Relaxed structures from a DFT study of interstitial H in amorphous In-Ga-Zn oxide (In:Ga:Zn = 1:3:6)

They can include metastable forms and reference structures, such as a clean host or a free molecule. Learned potentials proposed many of the starting structures, and made any amorphous part.

A periodic cell (Ga21HIn7O84Zn42, charge +1), relaxed in r2SCAN:
155
Lattice="12.533 0 0 0 12.533 0 0 0 12.533" pbc="T T T"
Zn 12.178 8.654 0.034
Ga 5.634 9.824 0.143
Zn 10.721 2.577 0.184
Ga 12.391 5.512 0.211
Zn 8.151 0.596 0.383
O 1.668 5.281 0.397
Zn 9.767 10.252 0.516
Zn 2.608 11.001 0.501
In 8.276 4.487 0.569
O 6.228 4.932 0.807
O 3.813 7.529 0.915
O 11.656 10.404 0.892
O 8.155 9.369 0.962
O 11.431 4.197 1.068
O 8.457 2.488 1.218
O 11.992 7.078 1.222
O 11.322 1.068 1.256
Zn 4.839 0.938 1.478
O 1.883 9.623 1.618
O 2.988 0.069 1.725
O 6.733 0.293 1.738
Zn 2.72 6.139 1.676
O 5.115 10.101 1.878
O 8.842 5.675 2.239
Zn 10.386 6.751 2.272
Zn 5.456 4.218 2.392
Zn 0.26 10.352 2.438
Zn 7.32 1.906 2.711
In 3.494 8.912 2.699
O 5.102 2.384 2.76
Zn 8.088 8.821 2.759
Zn 12.1 4.075 2.882
Zn 6.114 11.41 2.896
Ga 11.491 0.832 3.022
O 4.02 5.351 3.009
Zn 0.322 7.337 3.033
O 9.97 8.475 3.134
O 0.301 12.127 3.308
O 2.129 7.031 3.394
Ga 2.142 12.363 3.356
O 9.84 0.339 3.722
O 1.324 4.075 3.742
O 11.616 5.889 3.658
Ga 8.117 5.823 3.937
O 0.073 9.1 3.932
O 7.588 10.456 3.873
O 11.543 2.456 3.981
O 6.543 4.883 4.015
O 7.308 7.52 3.975
Zn 5.362 6.49 4.077
Ga 2.542 5.325 4.191
O 2.659 10.771 4.239
O 5.059 0.07 4.274
O 2.439 1.36 4.338
Ga 4.239 1.779 4.298
O 4.587 8.281 4.316
O 7.713 2.174 4.532
Ga 9.01 11.476 4.498
Ga 10.885 8.95 4.605
Zn 9.63 2.17 4.664
Zn 0.99 2.626 4.972
Zn 1.399 9.646 5.285
Zn 6.526 3.415 5.394
O 9.286 5.357 5.362
Ga 11.126 5.832 5.415
In 6.434 8.949 5.357
O 10.377 10.56 5.44
O 4.64 2.984 5.62
Zn 3.851 11.39 5.621
Zn 6.382 12.477 5.657
O 3.151 5.477 5.896
O 11.094 7.629 5.886
Zn 3.673 7.404 6.096
O 8.255 12.074 6.068
O 5.538 10.676 6.189
O 5.624 7.136 6.303
O 12.484 1.004 6.451
O 11.791 4.596 6.547
O 9.555 2.637 6.641
O 2.303 8.553 6.56
Ga 11.745 11.829 6.586
O 1.835 3.16 6.816
O 0.223 10.336 6.814
Ga 3.611 3.846 6.931
O 7.803 9.332 6.937
O 3.388 0.165 6.962
Ga 8.989 4.404 6.99
O 7.144 4.45 6.954
O 6.297 1.095 7.248
Zn 1.787 1.187 7.231
Zn 11.455 2.609 7.196
Zn 11.614 8.646 7.374
Ga 9.094 10.707 7.404
Ga 6.105 5.876 7.488
In 8.349 1.002 7.605
O 10.352 12.162 7.734
Zn 0.751 4.564 7.835
Ga 4.656 0.928 8.047
Zn 6.364 10.577 7.965
O 4.57 5.076 8.154
Zn 1.629 9.243 8.153
O 10.031 9.313 8.308
O 4.02 2.579 8.517
Zn 8.339 8.26 8.467
O 9.43 5.068 8.686
O 7.912 11.55 8.703
O 12.068 3.327 8.916
O 7.048 6.73 8.892
O 12.525 8.325 9.023
O 5.121 9.579 8.963
O 1.582 5.8 9.071
O 1.493 0.927 9.215
O 9.227 1.712 9.277
O 2.295 10.435 9.407
H 2.367 1.187 9.549
Zn 3.425 5.958 9.525
O 4.724 12.375 9.616
Zn 10.525 0.318 9.71
Zn 5.108 3.666 9.662
Ga 7.997 5.397 9.831
Ga 4.009 10.626 9.917
O 7.009 3.843 9.96
Zn 10.787 4.332 10.001
Zn 5.915 8.237 10.044
Zn 11.054 9.511 9.982
Ga 0.497 6.895 10.1
Zn 1.051 11.672 10.056
O 7.841 9.079 10.157
O 11.684 11.325 10.249
Zn 0.369 2.272 10.289
Ga 8.201 2.527 10.529
O 4.179 7.351 10.559
Zn 8.046 11.034 10.618
O 11.866 5.701 10.96
O 11.374 1.425 11.124
O 4.189 4.71 11.052
Ga 5.608 0.304 11.206
O 7.168 1.251 11.28
O 9.463 3.591 11.413
O 8.261 6.03 11.535
O 1.094 7.95 11.493
O 10.394 8.76 11.637
O 1.572 2.567 11.712
O 6.372 11.204 11.688
Zn 2.607 4.062 11.789
Zn 2.919 8.31 11.819
O 3.892 10.114 11.764
In 8.395 8.052 11.886
O 9.33 11.857 11.975
O 1.341 12.05 11.98
O 6.215 8.141 12.097
O 4.352 1.157 12.176
In 5.128 6.303 12.261
In 11.745 12.222 12.289
Zn 2.418 1.083 12.471

A periodic cell (Ga21HIn7O84Zn42, charge +1), relaxed in HSE06:
155
Lattice="12.533 0 0 0 12.533 0 0 0 12.533" pbc="T T T"
Zn 12.142 8.634 0.037
Ga 5.605 9.835 0.118
Ga 12.389 5.495 0.212
Zn 8.096 0.576 0.303
Zn 10.626 2.556 0.27
O 1.664 5.291 0.378
Zn 9.787 10.319 0.353
In 8.243 4.494 0.53
Zn 2.674 11.019 0.547
O 6.21 4.932 0.769
O 3.806 7.539 0.896
O 8.221 9.397 0.927
O 11.659 10.422 0.873
O 8.504 2.484 1.144
O 11.448 4.177 1.078
O 11.996 7.056 1.225
O 11.267 1.018 1.318
Zn 4.868 0.97 1.49
O 1.9 9.651 1.643
O 3.015 0.095 1.75
O 6.76 0.301 1.731
Zn 2.699 6.16 1.658
O 5.078 10.135 1.843
O 8.829 5.614 2.219
Zn 10.403 6.642 2.258
Zn 5.451 4.234 2.378
Zn 0.248 10.335 2.445
Zn 7.4 1.901 2.676
Zn 8.129 8.825 2.721
In 3.501 8.9 2.677
O 5.12 2.403 2.765
Zn 12.13 4.034 2.888
Zn 6.107 11.413 2.881
O 4.019 5.375 2.971
Ga 11.509 0.802 3.074
Zn 0.293 7.331 3.064
O 9.954 8.331 3.143
O 0.338 12.122 3.275
O 2.112 7.03 3.374
Ga 2.163 12.372 3.373
O 1.363 4.067 3.725
O 11.632 5.838 3.67
O 9.896 0.289 3.815
O 7.57 10.441 3.827
Ga 8.118 5.822 3.917
O 7.301 7.514 3.93
O 0.01 9.1 3.942
O 11.589 2.424 4.018
O 6.542 4.894 3.991
Zn 5.363 6.49 4.068
Ga 2.557 5.336 4.161
O 5.073 0.083 4.27
O 2.458 1.371 4.348
Ga 4.255 1.787 4.293
O 4.584 8.285 4.281
O 2.643 10.794 4.27
O 7.774 2.237 4.476
Ga 8.994 11.425 4.499
Ga 10.823 8.857 4.614
Zn 9.666 2.129 4.724
Zn 1.03 2.655 4.993
In 6.441 8.935 5.309
Zn 1.353 9.674 5.274
Zn 6.547 3.421 5.354
O 9.283 5.34 5.353
Ga 11.129 5.779 5.42
O 10.17 10.354 5.472
O 4.665 2.984 5.615
Zn 3.849 11.403 5.634
Zn 6.37 12.472 5.676
O 3.191 5.495 5.849
O 11.143 7.563 5.894
O 8.237 12.074 6.037
Zn 3.657 7.436 6.055
O 5.536 10.65 6.142
O 5.613 7.147 6.27
O 2.286 8.581 6.536
O 0.003 1.063 6.594
O 11.811 4.564 6.554
O 9.545 2.624 6.688
O 1.873 3.212 6.827
O 0.189 10.36 6.823
Ga 11.859 11.929 6.842
Ga 3.646 3.877 6.906
O 7.127 4.472 6.923
O 7.775 9.281 6.912
O 3.418 0.188 6.977
Ga 8.959 4.392 6.983
O 6.339 1.081 7.273
Zn 1.868 1.274 7.313
Zn 11.435 2.64 7.275
Ga 9.127 10.633 7.295
Zn 11.597 8.622 7.369
Ga 6.096 5.895 7.457
In 8.392 0.912 7.635
O 10.318 12.115 7.735
Zn 0.756 4.571 7.865
Zn 6.37 10.519 7.901
Ga 4.693 0.948 8.048
O 4.564 5.103 8.134
Zn 1.626 9.238 8.147
O 10.022 9.277 8.304
O 4.048 2.596 8.494
Zn 8.335 8.243 8.453
O 7.918 11.482 8.634
O 9.414 5.075 8.668
O 7.032 6.725 8.869
O 12.074 3.362 8.976
O 0.001 8.333 9.012
O 5.125 9.606 8.973
O 1.578 5.832 9.083
O 1.507 0.95 9.269
O 9.207 1.649 9.323
O 2.297 10.461 9.373
Zn 3.425 5.967 9.521
H 2.361 1.2 9.645
O 4.699 12.405 9.626
Zn 5.099 3.696 9.654
Ga 7.987 5.413 9.815
O 7.002 3.865 9.922
Ga 4.003 10.653 9.898
Zn 10.331 0.23 10.031
Zn 10.769 4.375 10.017
Zn 5.904 8.234 10.034
Zn 11.072 9.536 9.956
Ga 0.492 6.916 10.111
O 7.814 9.032 10.148
Zn 1.065 11.679 10.074
Zn 0.326 2.258 10.339
O 11.705 11.34 10.31
Ga 8.178 2.554 10.5
Zn 7.941 10.979 10.53
O 4.184 7.359 10.56
O 4.181 4.731 11.046
O 11.858 5.733 10.973
Ga 5.582 0.33 11.198
O 11.368 1.426 11.24
O 7.111 1.312 11.261
O 9.429 3.622 11.385
O 8.244 6.053 11.517
O 1.084 7.983 11.488
O 10.389 8.767 11.6
O 1.582 2.567 11.725
O 3.883 10.125 11.739
O 6.346 11.231 11.684
Zn 2.607 4.067 11.79
Zn 2.913 8.324 11.802
O 9.267 11.886 11.789
In 8.393 8.06 11.885
O 1.422 12.061 11.991
O 6.212 8.157 12.114
O 4.366 1.189 12.198
In 5.121 6.324 12.254
In 11.903 12.264 12.373
Zn 2.451 1.118 12.512

A periodic cell (Ga21HIn7O84Zn42, charge +1), relaxed in r2SCAN:
155
Lattice="12.533 0 0 0 12.533 0 0 0 12.533" pbc="T T T"
Zn 12.206 8.686 0.077
Zn 10.696 2.556 0.208
Ga 12.325 5.519 0.203
Ga 5.703 9.805 0.189
Zn 8.143 0.611 0.35
O 1.585 5.123 0.364
Zn 9.811 10.361 0.373
In 8.309 4.487 0.551
Zn 2.704 11.102 0.577
O 6.249 4.902 0.738
O 3.762 7.487 0.907
O 8.175 9.496 0.922
O 11.691 10.455 0.899
O 11.376 4.208 1.078
O 8.5 2.474 1.192
O 12.024 7.082 1.231
O 11.341 1.058 1.279
Zn 4.754 0.971 1.536
Zn 2.645 6.073 1.588
O 1.882 9.669 1.61
O 6.698 0.306 1.695
O 5.153 10.033 1.916
O 3.124 12.494 1.872
O 8.833 5.698 2.204
Zn 10.4 6.735 2.229
Zn 5.444 4.204 2.296
Zn 0.265 10.369 2.483
Zn 7.332 1.885 2.671
In 3.464 8.874 2.666
Zn 8.088 8.914 2.718
O 5.135 2.4 2.806
Zn 12.063 4.076 2.901
O 3.977 5.292 2.9
Zn 6.061 11.441 2.878
Ga 11.482 0.819 3.053
Zn 0.3 7.366 3.091
O 9.94 8.426 3.096
O 2.107 6.97 3.328
O 0.348 12.172 3.269
Ga 2.181 12.375 3.431
O 9.813 0.296 3.67
O 11.6 5.902 3.655
O 1.279 4.026 3.803
O 11.436 2.479 3.93
O 6.528 4.985 3.907
Ga 8.123 5.918 3.896
O 7.293 7.587 3.922
O 7.517 10.496 3.878
Zn 5.285 6.495 3.975
O 0.013 9.131 3.97
Ga 2.536 5.275 4.135
O 5.087 0.072 4.339
Ga 4.299 1.782 4.349
O 4.547 8.255 4.294
O 2.622 10.787 4.348
O 2.506 1.381 4.402
O 7.712 2.243 4.477
Ga 9.004 11.451 4.479
Zn 9.604 2.182 4.615
Ga 10.801 8.886 4.604
Zn 0.974 2.563 5.018
Zn 6.579 3.578 5.233
O 9.268 5.407 5.348
In 6.433 8.949 5.338
Ga 11.127 5.859 5.418
Zn 1.293 9.755 5.363
O 10.097 10.336 5.472
O 4.807 2.896 5.738
Zn 3.83 11.403 5.694
Zn 6.424 12.362 5.66
O 3.332 5.455 5.765
O 11.13 7.633 5.921
Zn 3.646 7.433 6.044
O 8.272 12.154 6.035
O 5.519 10.662 6.228
O 0.009 1.269 6.306
O 5.595 7.235 6.357
O 11.884 4.646 6.497
O 2.198 8.492 6.523
O 9.514 2.687 6.627
H 6.013 1.96 6.91
O 1.956 3.26 6.914
Ga 3.714 3.896 6.936
O 7.095 4.507 6.899
O 7.804 9.324 6.935
O 0.241 10.472 6.941
Ga 8.933 4.447 6.972
O 3.364 0.165 7.062
Zn 11.448 2.754 7.068
O 6.294 1.12 7.337
Ga 9.235 10.656 7.277
Ga 12.182 12.206 7.294
Zn 1.86 1.36 7.364
Zn 11.665 8.753 7.353
Ga 6.091 5.944 7.489
In 8.587 0.937 7.616
O 10.406 12.162 7.777
Zn 0.776 4.589 7.882
Zn 6.442 10.488 7.959
Ga 4.558 0.862 8.225
O 4.571 5.129 8.168
Zn 1.676 9.201 8.157
O 10.054 9.293 8.323
O 4.177 2.599 8.512
Zn 8.371 8.262 8.461
O 7.958 11.54 8.623
O 0.717 0.43 8.704
O 9.418 5.09 8.658
O 12.004 3.378 8.841
O 7.055 6.75 8.899
O 12.531 8.334 9.032
O 5.179 9.589 9.008
O 1.592 5.809 9.139
O 9.261 1.672 9.358
Zn 3.44 6.025 9.525
O 2.335 10.284 9.508
Zn 5.099 3.715 9.744
O 4.686 12.347 9.738
Ga 8.017 5.432 9.834
Zn 0.24 2.004 9.929
O 7.019 3.883 9.935
Zn 10.784 4.333 9.993
Zn 11.05 9.461 10.007
Ga 4.043 10.561 9.998
Zn 1.012 11.521 9.989
Zn 10.338 0.185 10.08
Ga 0.481 6.918 10.12
Zn 5.958 8.213 10.069
O 7.867 9.044 10.173
O 11.665 11.242 10.441
Ga 8.191 2.563 10.508
Zn 8.001 10.991 10.528
O 4.196 7.402 10.571
O 1.837 2.533 10.808
O 11.828 5.727 10.954
O 4.138 4.751 11.068
O 11.453 1.421 11.205
Ga 5.661 0.29 11.277
O 7.152 1.307 11.277
O 9.473 3.595 11.397
Zn 2.39 4.125 11.524
O 8.318 6.045 11.534
O 1.097 7.928 11.537
Zn 2.628 1.136 11.708
O 10.409 8.751 11.691
O 6.396 11.183 11.69
Zn 2.913 8.357 11.826
O 3.939 10.11 11.841
O 9.27 11.919 11.809
In 8.419 8.058 11.939
O 1.539 12.105 11.86
O 6.246 8.109 12.147
O 4.424 1.211 12.206
In 5.104 6.297 12.264
In 12.018 12.279 12.376

A periodic cell (Ga21HIn7O84Zn42, charge +1), relaxed in HSE06:
155
Lattice="12.533 0 0 0 12.533 0 0 0 12.533" pbc="T T T"
Zn 12.184 8.666 0.074
Zn 10.692 2.559 0.219
Ga 12.337 5.513 0.204
Ga 5.673 9.803 0.168
Zn 8.125 0.614 0.343
Zn 9.82 10.353 0.348
O 1.593 5.128 0.362
In 8.285 4.495 0.541
Zn 2.707 11.101 0.594
O 6.237 4.917 0.724
O 3.764 7.476 0.893
O 8.211 9.457 0.921
O 11.698 10.448 0.895
O 11.405 4.197 1.078
O 8.478 2.491 1.174
O 12.026 7.068 1.234
O 11.288 1.026 1.279
Zn 4.759 0.986 1.537
Zn 2.648 6.068 1.595
O 1.91 9.67 1.639
O 6.694 0.305 1.698
O 5.149 10.029 1.898
O 3.13 12.506 1.874
O 8.831 5.679 2.199
Zn 10.411 6.7 2.241
Zn 5.441 4.225 2.297
Zn 0.277 10.369 2.482
In 3.49 8.843 2.64
Zn 7.331 1.891 2.664
Zn 8.106 8.906 2.724
O 5.143 2.414 2.805
Zn 12.077 4.064 2.909
O 3.981 5.304 2.91
Zn 6.07 11.429 2.869
Ga 11.479 0.812 3.048
Zn 0.299 7.366 3.1
O 9.934 8.374 3.127
O 0.361 12.188 3.229
O 2.104 6.961 3.324
Ga 2.187 12.387 3.43
O 9.832 0.278 3.699
O 11.612 5.89 3.667
O 1.296 4.024 3.803
O 11.446 2.464 3.923
O 6.54 4.983 3.903
Ga 8.127 5.918 3.89
O 7.288 7.581 3.927
O 7.526 10.492 3.872
Zn 5.295 6.49 4.01
O 0.002 9.133 3.97
Ga 2.54 5.276 4.135
O 5.099 0.081 4.336
Ga 4.313 1.786 4.344
O 4.546 8.261 4.283
O 2.523 1.393 4.392
O 2.601 10.827 4.378
O 7.727 2.247 4.466
Ga 9.003 11.443 4.491
Zn 9.615 2.16 4.628
Ga 10.8 8.873 4.611
Zn 0.993 2.562 5.019
Zn 6.59 3.575 5.226
O 9.269 5.409 5.348
In 6.433 8.943 5.334
Ga 11.126 5.855 5.423
Zn 1.288 9.767 5.364
O 10.082 10.316 5.473
O 4.815 2.896 5.736
Zn 3.836 11.42 5.698
Zn 6.424 12.364 5.667
O 3.332 5.457 5.761
O 11.144 7.625 5.923
Zn 3.632 7.44 6.031
O 8.272 12.154 6.037
O 5.526 10.655 6.209
O 0.016 1.27 6.318
O 5.594 7.223 6.332
O 11.877 4.649 6.506
O 2.206 8.517 6.528
O 9.514 2.681 6.64
H 6.019 1.956 6.911
O 1.966 3.263 6.92
Ga 3.721 3.893 6.93
O 7.103 4.516 6.888
O 7.798 9.316 6.926
O 0.228 10.479 6.948
Ga 8.935 4.443 6.969
O 3.374 0.177 7.073
Zn 11.451 2.758 7.082
O 6.299 1.122 7.338
Ga 9.231 10.652 7.277
Ga 12.178 12.211 7.304
Zn 1.859 1.358 7.371
Zn 11.655 8.752 7.356
Ga 6.093 5.944 7.475
In 8.599 0.921 7.621
O 10.401 12.158 7.758
Zn 0.778 4.588 7.885
Zn 6.44 10.479 7.941
Ga 4.567 0.874 8.227
O 4.575 5.133 8.154
Zn 1.656 9.225 8.156
O 10.047 9.294 8.321
O 4.187 2.605 8.508
Zn 8.367 8.262 8.454
O 7.958 11.53 8.613
O 0.707 0.437 8.711
O 9.41 5.093 8.653
O 12.007 3.383 8.855
O 7.052 6.744 8.886
O 12.529 8.334 9.031
O 5.18 9.607 9.016
O 1.59 5.824 9.137
O 9.242 1.655 9.363
Zn 3.443 6.022 9.513
O 2.336 10.318 9.492
Zn 5.105 3.726 9.739
O 4.692 12.357 9.735
Ga 8.011 5.432 9.828
Zn 0.238 2.01 9.949
O 7.024 3.884 9.928
Zn 10.78 4.352 9.991
Zn 11.055 9.469 9.999
Ga 4.038 10.578 9.99
Zn 1.008 11.538 10.007
Zn 10.322 0.19 10.126
Ga 0.48 6.923 10.12
Zn 5.952 8.217 10.058
O 7.861 9.034 10.169
Ga 8.188 2.565 10.507
Zn 7.972 10.982 10.521
O 11.662 11.247 10.459
O 4.198 7.398 10.564
O 1.824 2.53 10.852
O 11.837 5.732 10.96
O 4.142 4.763 11.061
O 11.454 1.417 11.226
Ga 5.654 0.297 11.277
O 7.14 1.315 11.271
O 9.459 3.604 11.395
Zn 2.406 4.124 11.531
O 8.306 6.052 11.525
O 1.092 7.937 11.529
O 10.402 8.741 11.672
O 6.377 11.187 11.691
Zn 2.614 1.14 11.758
Zn 2.912 8.349 11.812
O 3.924 10.112 11.828
O 9.244 11.907 11.8
In 8.413 8.058 11.926
O 1.529 12.105 11.886
O 6.239 8.117 12.138
O 4.422 1.212 12.207
In 5.104 6.308 12.25
In 12.021 12.277 12.39

A periodic cell (Ga21HIn7O84Zn42, charge -1), relaxed in r2SCAN:
155
Lattice="12.533 0 0 0 12.533 0 0 0 12.533" pbc="T T T"
Zn 10.917 2.596 0.074
Zn 12.178 8.677 0.072
Ga 5.627 9.787 0.108
Ga 12.453 5.524 0.185
O 1.704 5.172 0.317
Zn 8.13 0.604 0.382
Zn 9.734 10.264 0.507
Zn 2.606 10.958 0.47
In 8.34 4.46 0.6
O 3.781 7.464 0.898
O 11.634 10.416 0.908
O 11.479 4.213 1.048
O 6.376 5.09 0.972
O 8.103 9.371 0.964
O 11.331 1.061 1.185
O 8.345 2.462 1.222
O 12.047 7.064 1.228
Zn 4.785 0.935 1.44
Zn 2.728 6.007 1.631
O 1.852 9.62 1.63
O 2.976 0.033 1.662
O 6.674 0.258 1.708
O 5.063 10.059 1.832
O 8.932 5.586 2.305
Zn 10.435 6.711 2.252
Zn 5.509 4.211 2.399
Zn 0.24 10.382 2.465
In 3.466 8.825 2.646
Zn 7.244 1.865 2.711
O 5.105 2.379 2.73
Zn 8.074 8.814 2.763
Zn 12.059 4.088 2.922
Zn 6.029 11.389 2.865
Ga 11.426 0.833 2.964
O 4.016 5.283 3.004
Zn 0.332 7.394 3.077
O 9.961 8.416 3.089
O 0.298 12.193 3.225
O 2.13 6.96 3.329
Ga 2.139 12.4 3.305
O 9.771 0.264 3.596
O 11.644 5.924 3.696
O 1.271 4.039 3.847
O 7.483 10.443 3.848
O 11.359 2.478 3.856
Ga 8.133 5.838 3.952
O 7.3 7.516 3.98
O 0.034 9.149 3.962
O 6.566 4.88 4.057
Zn 5.349 6.449 4.122
Ga 2.539 5.282 4.19
O 5.066 0.082 4.278
O 2.475 1.397 4.272
Ga 4.265 1.794 4.292
O 4.576 8.261 4.277
O 2.622 10.851 4.263
Ga 8.955 11.438 4.44
O 7.668 2.132 4.535
Zn 9.575 2.152 4.616
Ga 10.825 8.903 4.597
Zn 1.03 2.565 5.051
In 6.399 8.978 5.347
Zn 6.549 3.409 5.428
O 9.304 5.449 5.408
Zn 1.31 9.867 5.368
O 10.05 10.329 5.429
Ga 11.153 5.924 5.462
O 4.66 2.996 5.62
Zn 3.811 11.458 5.651
Zn 6.386 12.489 5.669
O 3.249 5.509 5.848
Zn 3.629 7.459 6.028
O 11.179 7.699 5.953
O 8.272 12.124 6.018
O 5.494 10.71 6.214
O 0.03 1.364 6.304
O 5.595 7.171 6.311
O 2.28 8.637 6.484
O 9.554 2.709 6.61
O 11.872 4.719 6.572
O 0.15 10.589 6.786
O 7.74 9.357 6.928
O 3.398 0.271 6.984
O 1.935 3.308 6.952
Ga 3.706 3.892 6.976
O 7.127 4.505 6.961
Ga 8.968 4.452 6.995
Zn 11.483 2.823 7.133
Ga 9.172 10.734 7.239
Ga 12.189 12.294 7.227
O 6.352 1.109 7.258
Zn 11.655 8.961 7.337
Zn 1.913 1.413 7.458
Ga 6.078 5.925 7.512
In 8.423 1.01 7.59
O 10.402 12.269 7.718
Zn 0.83 4.753 7.89
Zn 6.4 10.573 7.973
Ga 4.72 0.928 8.073
O 4.574 5.112 8.209
Zn 1.708 8.704 8.263
O 9.986 9.372 8.265
Zn 8.313 8.323 8.448
O 4.137 2.588 8.537
O 0.719 0.448 8.713
O 9.451 5.076 8.694
O 1.514 6.473 8.689
O 7.978 11.553 8.652
O 12.155 3.416 8.896
O 7.059 6.742 8.91
O 5.168 9.516 8.961
O 12.359 8.472 9.086
O 9.249 1.757 9.277
O 2.294 10.183 9.341
Zn 3.225 5.823 9.537
O 4.751 12.277 9.57
Zn 10.484 0.289 9.727
Zn 5.095 3.679 9.792
H 2.264 4.448 9.779
Ga 8.021 5.405 9.839
Ga 3.982 10.539 9.858
Zn 0.977 11.41 9.913
Zn 0.412 2.043 10.03
O 7.046 3.853 9.959
Zn 10.818 4.296 9.995
Zn 5.869 8.13 10.033
Zn 10.865 9.489 10.015
Ga 0.383 7.014 10.078
O 7.876 9.069 10.177
O 11.579 11.251 10.31
Ga 8.21 2.528 10.537
O 4.127 7.178 10.538
Zn 8.071 11.027 10.571
O 11.91 5.7 10.926
O 11.415 1.404 11.07
Ga 5.634 0.232 11.157
O 7.171 1.218 11.23
O 9.505 3.563 11.436
Zn 2.503 4.071 11.441
O 4.408 4.472 11.387
O 1.575 2.442 11.467
O 8.319 6.009 11.546
O 1.07 7.953 11.512
O 10.364 8.716 11.713
O 3.888 10.043 11.721
O 6.391 11.15 11.659
Zn 2.927 8.224 11.769
O 1.377 11.937 11.821
In 8.359 8.03 11.91
O 9.294 11.857 11.974
O 4.378 1.075 12.119
O 6.175 8.088 12.053
Zn 2.464 1 12.205
In 5.131 6.212 12.29
In 11.8 12.202 12.25

A periodic cell (Ga21HIn7O84Zn42, charge -1), relaxed in HSE06:
155
Lattice="12.533 0 0 0 12.533 0 0 0 12.533" pbc="T T T"
Zn 12.155 8.649 0.03
Zn 10.893 2.602 0.089
Ga 12.459 5.53 0.148
Ga 5.625 9.779 0.102
O 1.707 5.195 0.291
Zn 8.14 0.613 0.393
Zn 9.731 10.232 0.482
Zn 2.622 10.971 0.5
In 8.316 4.467 0.592
O 3.786 7.446 0.883
O 8.115 9.317 0.949
O 11.63 10.388 0.899
O 11.509 4.214 1.027
O 6.381 5.122 0.981
O 11.248 1.047 1.201
O 8.337 2.483 1.221
O 12.046 7.058 1.208
Zn 4.802 0.948 1.452
Zn 2.725 5.996 1.624
O 2.986 0.056 1.687
O 6.681 0.254 1.716
O 1.896 9.627 1.666
O 5.087 10.039 1.832
Zn 10.441 6.684 2.239
O 8.926 5.577 2.293
Zn 5.501 4.23 2.393
Zn 0.254 10.379 2.443
In 3.506 8.779 2.615
Zn 7.245 1.872 2.709
O 5.118 2.392 2.734
Zn 8.073 8.8 2.76
Zn 12.072 4.067 2.905
Zn 6.051 11.377 2.866
Ga 11.418 0.828 2.973
O 4.004 5.283 3.001
Zn 0.33 7.387 3.055
O 9.951 8.381 3.086
O 0.304 12.203 3.178
O 2.123 6.951 3.317
Ga 2.136 12.422 3.32
O 9.792 0.24 3.64
O 11.651 5.909 3.677
O 1.275 4.038 3.846
O 7.506 10.433 3.849
O 11.358 2.47 3.852
Ga 8.123 5.834 3.936
O 0.013 9.144 3.944
O 7.296 7.51 3.991
O 6.56 4.882 4.053
Ga 2.534 5.283 4.183
Zn 5.331 6.433 4.161
O 5.08 0.091 4.279
O 2.49 1.416 4.272
Ga 4.28 1.798 4.291
O 4.567 8.254 4.275
O 2.595 10.907 4.303
O 7.67 2.126 4.533
Ga 8.973 11.412 4.466
Zn 9.576 2.128 4.632
Ga 10.813 8.873 4.581
Zn 1.048 2.57 5.069
In 6.396 8.961 5.347
Zn 1.294 9.854 5.315
Zn 6.556 3.41 5.42
O 9.294 5.421 5.384
Ga 11.14 5.875 5.428
O 10.071 10.298 5.443
O 4.667 2.995 5.622
Zn 3.828 11.471 5.656
Zn 6.402 12.484 5.668
O 3.255 5.511 5.831
O 11.173 7.651 5.915
O 8.289 12.102 6.035
Zn 3.598 7.46 6.058
O 5.511 10.698 6.193
O 0.035 1.317 6.307
O 5.579 7.176 6.315
O 11.823 4.655 6.539
O 2.286 8.687 6.485
O 9.532 2.682 6.626
O 1.939 3.287 6.935
O 7.136 4.518 6.943
O 7.742 9.342 6.921
O 0.205 10.541 6.87
O 3.416 0.266 7.009
Ga 3.706 3.883 6.973
Ga 8.973 4.439 6.984
Zn 11.463 2.76 7.141
O 6.367 1.09 7.262
Zn 11.606 8.864 7.323
Ga 9.177 10.715 7.256
Ga 12.205 12.264 7.265
Zn 1.918 1.395 7.461
Ga 6.078 5.921 7.498
In 8.421 0.98 7.606
O 10.419 12.237 7.734
Zn 0.777 4.691 7.863
Zn 6.401 10.556 7.958
Ga 4.737 0.945 8.078
Zn 1.613 9.186 8.146
O 4.572 5.117 8.187
O 9.983 9.342 8.273
O 4.154 2.602 8.522
Zn 8.299 8.313 8.45
O 0.703 0.484 8.73
O 9.439 5.086 8.678
O 1.445 6.326 8.663
O 7.986 11.53 8.651
O 12.114 3.39 8.9
O 7.046 6.734 8.901
O 12.425 8.518 9.045
O 5.154 9.547 8.977
O 9.23 1.725 9.287
O 2.324 10.388 9.392
Zn 3.188 5.857 9.465
O 4.8 12.319 9.586
Zn 10.495 0.295 9.745
Zn 5.075 3.71 9.799
H 2.378 4.394 9.787
Ga 8.008 5.397 9.823
O 7.047 3.844 9.929
Ga 4.026 10.602 9.9
Zn 10.817 4.349 9.986
Ga 0.425 7.031 10.014
Zn 5.838 8.126 10.017
Zn 10.914 9.504 9.995
Zn 0.988 11.551 10.025
Zn 0.4 2.081 10.079
O 7.85 9.063 10.169
O 11.587 11.265 10.345
Ga 8.21 2.536 10.531
O 4.121 7.148 10.529
Zn 8.047 11.016 10.577
O 11.908 5.749 10.901
O 11.412 1.399 11.102
Ga 5.646 0.263 11.185
O 7.178 1.24 11.256
O 9.489 3.578 11.431
O 1.588 2.456 11.496
Zn 2.548 4.074 11.454
O 4.463 4.434 11.453
O 8.302 6.008 11.527
O 1.076 7.971 11.466
O 10.35 8.709 11.669
O 3.885 10.047 11.735
O 6.369 11.155 11.659
Zn 2.934 8.213 11.753
In 8.347 8.02 11.878
O 1.344 11.979 11.928
O 6.16 8.085 12.034
O 9.278 11.839 11.983
O 4.367 1.062 12.14
Zn 2.443 1.038 12.308
In 5.136 6.207 12.278
In 11.759 12.201 12.29
